Relaxed structures: P63/mmc Co(0001) on P63/mmc SrAgP(0001)

6 cells of Co(0001) on 2 of SrAgP(0001), with [1-100] along [2-1-10]; the film is strained by +2.9% and +2.9% in the plane and −3.1% along its normal. The learned potential PET-MAD placed the film on the substrate, for up to three pairs of terminations. DFT then relaxed up to 6 Å on each side of the interface, with the rest of the substrate held and the rest of the film rigid, and the same atoms of each slab alone.

The interface (Ag12Co36P12Sr12), relaxed in r2SCAN+rVV10:
72
Lattice="-2.197 3.8053 0 -6.591 -3.8053 0 0 0 50.4" pbc="T T F"
Ag -4.009 2.758 7.522
P -2.261 1.231 8.141
Sr -2.298 3.746 9.83
Sr -4.298 0.056 9.924
Ag -4.408 -2.545 11.851
P -6.574 -1.258 11.89
Ag -2.17 1.282 11.934
P -2.208 -1.274 11.988
Sr -4.394 0 13.975
Sr 0 0 13.975
P -4.394 -2.537 16.038
Ag -6.591 -1.268 16.038
Ag -2.197 -1.268 16.038
P -2.197 1.268 16.038
Sr -4.394 0 18.101
Sr 0 0 18.101
Ag -4.394 -2.537 20.164
P -6.591 -1.268 20.164
P -2.197 -1.268 20.164
Ag -2.197 1.268 20.164
Sr -4.394 0 22.227
Sr 0 0 22.227
P -4.394 -2.537 24.289
Ag -6.591 -1.268 24.289
Ag -2.197 -1.268 24.289
P -2.197 1.268 24.289
Sr -4.394 0 26.352
Sr 0 0 26.352
P -2.217 -1.271 28.232
Ag -2.171 1.282 28.188
P -6.617 -1.26 28.377
Ag -4.418 -2.526 28.621
Sr -3.986 0.264 30.4
Sr -2.513 3.608 30.378
Ag -6.479 -1.221 30.986
P -4.281 -2.462 31.56
Co -5.77 -2.468 33.234
Co -7.988 -1.263 33.246
Co -3.455 -1.201 33.206
Co -5.763 0.057 33.263
Co -1.403 0.107 33.263
Co -3.505 1.375 33.279
Co -4.985 -1.215 35.143
Co -7.197 -2.46 35.171
Co -7.221 0.062 35.158
Co -2.845 0.06 35.173
Co -5.012 1.32 35.166
Co -2.822 2.64 35.172
Co -5.748 -2.464 37.19
Co -7.948 -1.197 37.198
Co -3.546 -1.198 37.198
Co -5.748 0.065 37.185
Co -1.36 0.077 37.192
Co -3.549 1.343 37.193
Co -7.212 -2.466 39.133
Co -5.015 -1.198 39.133
Co -7.212 0.07 39.133
Co -2.818 0.07 39.133
Co -5.015 1.339 39.133
Co -2.818 2.607 39.133
Co -5.747 -2.466 41.071
Co -7.944 -1.198 41.071
Co -3.55 -1.198 41.071
Co -5.747 0.07 41.071
Co -1.353 0.07 41.071
Co -3.55 1.339 41.071
Co -7.212 -2.466 43.01
Co -5.015 -1.198 43.01
Co -7.212 0.07 43.01
Co -2.818 0.07 43.01
Co -5.015 1.339 43.01
Co -2.818 2.607 43.01

The strained slab of P63/mmc Co(0001) alone (Co36), relaxed in r2SCAN+rVV10:
36
Lattice="-2.197 3.8053 0 -6.591 -3.8053 0 0 0 23.04" pbc="T T F"
Co -5.744 -2.462 6.658
Co -7.941 -1.194 6.658
Co -3.547 -1.194 6.658
Co -5.744 0.075 6.658
Co -1.349 0.075 6.658
Co -3.547 1.343 6.658
Co -7.212 -2.456 8.537
Co -5.015 -1.188 8.537
Co -7.212 0.081 8.537
Co -2.818 0.081 8.537
Co -5.015 1.349 8.537
Co -2.818 2.618 8.537
Co -5.744 -2.462 10.561
Co -7.941 -1.193 10.561
Co -3.547 -1.193 10.561
Co -5.744 0.075 10.561
Co -1.35 0.075 10.561
Co -3.547 1.344 10.561
Co -7.21 -2.458 12.489
Co -5.013 -1.19 12.489
Co -7.21 0.078 12.489
Co -2.816 0.078 12.489
Co -5.013 1.347 12.489
Co -2.816 2.615 12.489
Co -5.746 -2.458 14.427
Co -7.943 -1.19 14.427
Co -3.549 -1.19 14.427
Co -5.746 0.078 14.427
Co -1.352 0.079 14.427
Co -3.549 1.347 14.427
Co -7.21 -2.458 16.366
Co -5.013 -1.19 16.366
Co -7.21 0.078 16.366
Co -2.816 0.078 16.366
Co -5.013 1.347 16.366
Co -2.816 2.615 16.366

The interface (Ag12Co36P12Sr12), relaxed in r2SCAN+rVV10:
72
Lattice="-2.197 3.8053 0 -6.591 -3.8053 0 0 0 50.4" pbc="T T F"
Sr -6.504 -3.753 6.961
Ag -4.511 2.468 8.414
P -2.196 1.269 8.487
Ag -6.507 -1.219 8.702
P -4.428 -2.555 8.849
Sr -4.352 0.024 10.651
Sr -2.23 3.785 10.712
Ag -4.394 -2.537 12.74
P -6.591 -1.268 12.74
P -2.197 -1.268 12.74
Ag -2.197 1.268 12.74
Sr -4.394 0 14.802
Sr 0 0 14.802
P -4.394 -2.537 16.865
Ag -6.591 -1.268 16.865
Ag -2.197 -1.268 16.865
P -2.197 1.268 16.865
Sr -4.394 0 18.928
Sr 0 0 18.928
Ag -4.394 -2.537 20.991
P -6.591 -1.268 20.991
P -2.197 -1.268 20.991
Ag -2.197 1.268 20.991
Sr -4.394 0 23.054
Sr 0 0 23.054
P -4.394 -2.537 25.116
Ag -6.591 -1.268 25.116
Ag -2.197 -1.268 25.116
P -2.197 1.268 25.116
Sr -4.358 0.02 27.174
Sr -2.243 3.778 27.226
P -6.566 -1.257 29.024
Ag -6.657 1.227 29.2
P -4.409 2.524 29.237
Ag -2.092 1.327 29.466
Sr -4.461 -0.05 31.071
Co -7.685 0.606 33.733
Co -1.109 1.851 33.73
Co -3.335 3.122 33.73
Co -5.52 -0.68 33.825
Co -3.301 0.598 33.822
Co -5.504 1.847 33.768
Co -6.996 -0.681 35.649
Co -0.383 0.591 35.618
Co -2.566 1.878 35.648
Co -4.774 -1.96 35.661
Co -2.568 -0.686 35.66
Co -4.775 0.592 35.678
Co -5.512 -0.678 37.677
Co -7.707 0.588 37.677
Co -3.308 0.594 37.677
Co -5.512 1.866 37.687
Co -1.11 1.852 37.676
Co -3.308 3.128 37.677
Co -4.776 -1.947 39.611
Co -6.973 -0.678 39.611
Co -2.579 -0.678 39.611
Co -4.776 0.59 39.611
Co -0.382 0.59 39.611
Co -2.579 1.859 39.611
Co -5.508 -0.678 41.55
Co -7.705 0.59 41.55
Co -3.311 0.59 41.55
Co -5.508 1.859 41.55
Co -1.114 1.859 41.55
Co -3.311 3.127 41.55
Co -4.776 -1.947 43.488
Co -6.973 -0.678 43.488
Co -2.579 -0.678 43.488
Co -4.776 0.59 43.488
Co -0.382 0.59 43.488
Co -2.579 1.859 43.488
